Relaxed structures: Zr3TaC2N2

One point defect at a time was put into Zr3TaC2N2: N-on-C antisite; Ta vacancy. The perfect cell has 32 atoms. Its lattice was held, and the atoms relaxed.

A neutral N-on-C antisite in Zr3TaC2N2 (R-3m), 32-atom cell, relaxed in r2SCAN:
{"group": "R3m", "cell": {"a": 6.481, "c": 31.772}, "sites": [["C", "3a", 0, 0, 0.1272], ["C", "9b", 0.0004, 0.5002, 0.873], ["C", "9b", 0.1671, 0.3341, 0.4608], ["N", "3a", 0, 0, 0.3746], ["N", "3a", 0, 0, 0.6246], ["N", "3a", 0, 0, 0.8733], ["N", "9b", 0.0002, 0.5001, 0.3745], ["N", "9b", 0.0017, 0.5008, 0.6252], ["Ta", "3a", 0, 0, 0.5001], ["Ta", "9b", 0.1703, 0.3406, 0.8331], ["Zr", "3a", 0, 0, 0.2485], ["Zr", "3a", 0, 0, 0.7523], ["Zr", "3a", 0, 0, 0.9999], ["Zr", "9b", 0.001, 0.5005, 0.7519], ["Zr", "9b", 0.0029, 0.5014, 0.2484], ["Zr", "9b", 0.1675, 0.335, 0.333]]}

A neutral N-on-C antisite in Zr3TaC2N2 (R-3m), 32-atom cell, relaxed in PBEsol:
{"group": "R3m", "cell": {"a": 6.433, "c": 31.557}, "sites": [["C", "3a", 0, 0, 0.1272], ["C", "9b", 0.0003, 0.5002, 0.873], ["C", "9b", 0.167, 0.334, 0.4607], ["N", "3a", 0, 0, 0.3747], ["N", "3a", 0, 0, 0.6245], ["N", "3a", 0, 0, 0.8731], ["N", "9b", 0.0001, 0.5001, 0.3747], ["N", "9b", 0.0012, 0.5006, 0.6251], ["Ta", "3a", 0, 0, 0.5001], ["Ta", "9b", 0.1693, 0.3385, 0.8331], ["Zr", "3a", 0, 0, 0.2488], ["Zr", "3a", 0, 0, 0.7517], ["Zr", "3a", 0, 0, 0.9999], ["Zr", "9b", 0.0008, 0.5004, 0.7516], ["Zr", "9b", 0.0018, 0.5009, 0.2487], ["Zr", "9b", 0.1673, 0.3345, 0.3331]]}

A neutral Ta vacancy in Zr3TaC2N2 (R-3m), 32-atom cell, relaxed in r2SCAN:
{"group": "R-3m", "cell": {"a": 6.481, "c": 31.772}, "sites": [["C", "6c", 0, 0, 0.3723], ["C", "18h", 0.0136, 0.5068, 0.3744], ["N", "6c", 0, 0, 0.1252], ["N", "18h", 0.0014, 0.5007, 0.1261], ["Ta", "9e", 0, 0.5, 0], ["Zr", "3b", 0, 0, 0.5], ["Zr", "6c", 0, 0, 0.2507], ["Zr", "9d", 0, 0.5, 0.5], ["Zr", "18h", 0.0064, 0.5032, 0.7455]]}

A neutral Ta vacancy in Zr3TaC2N2 (R-3m), 32-atom cell, relaxed in PBEsol:
{"group": "R-3m", "cell": {"a": 6.433, "c": 31.557}, "sites": [["C", "6c", 0, 0, 0.3724], ["C", "18h", 0.0119, 0.5059, 0.374], ["N", "6c", 0, 0, 0.125], ["N", "18h", 0.0011, 0.5006, 0.1257], ["Ta", "9e", 0, 0.5, 0], ["Zr", "3b", 0, 0, 0.5], ["Zr", "6c", 0, 0, 0.2504], ["Zr", "9d", 0, 0.5, 0.5], ["Zr", "18h", 0.0055, 0.5027, 0.7462]]}
